Trigonal CaAl2Sb2 from first principles

This crystal was modelled from CaAl2As2 (R-3m; itself a constructed crystal) by replacing As by Sb.

How was it computed?
r2SCAN: meta-GGA DFT (VASP), gave the structure
HSE06: hybrid DFT (VASP), at the r2SCAN geometry
PBEsol: plane-wave DFT (VASP), relaxed for itself
PET-OMAD-S: machine-learned potential, relaxed for itself

Computing times, on virtual CPUs of a shared AMD EPYC server
Method | k-points | One run
r2SCAN (VASP) | 10×10×10 | 5.1 min on 1 CPU
PBEsol (VASP) | 10×10×10 | 2 min on 1 CPU
rSCAN (VASP) | 10×10×10 | 8.4 min on 1 CPU
HSE06 (VASP) | 6×6×6 | 17 min on 16 CPUs
PET-OMAD-S | n/a | under 1 s on 1 CPU
One run is the wall time to compute the 5-atom cell from scratch, at fixed geometry with those k-points, plus any analysis of its bands, orbitals and charges, which differs between methods.

Spin-orbit coupling is left out of the properties listed below, though the crystal holds Sb. The density of states is a broadened average over interpolated bands, and can be 20% or more from the value at the Fermi level itself.

Where are the atoms?
The crystal is trigonal (R-3m). Its primitive cell in extended XYZ format, in Å:
5
Lattice="2.1574 3.7367 0 -2.1574 3.7367 0 0 -2.4911 8.8609" pbc="T T T"
Al 0 2.491 3.155
Al 0 2.491 5.706
Ca 0 0 0
Sb 0 0 6.803
Sb 0 4.982 2.058

What does the calculation predict?
Property | Method and value
Band gap (eV) | r2SCAN gives 0.16, HSE06 gives 0.32, PBEsol gives 0.00
Formation energy (eV/atom) | r2SCAN gives −0.529, PBEsol gives −0.391, PET-OMAD-S gives −0.406
Volume per atom (Å³) | r2SCAN gives 28.57, PBEsol gives 28.00, PET-OMAD-S gives 27.83
Bulk modulus (GPa) | PBEsol gives 48, PET-OMAD-S gives 48
Density of states at E_F (states/eV per atom) | PBEsol gives 0.06
Shear modulus (GPa) | PBEsol gives 27, PET-OMAD-S gives 29
Debye temperature from elasticity (K) | PBEsol gives 281, PET-OMAD-S gives 292
Highest phonon at Γ (cm⁻¹) | PBEsol gives 396, PET-OMAD-S gives 394

What is known of its stability?
At 0 K, PBEsol finds no imaginary vibration at the zone centre.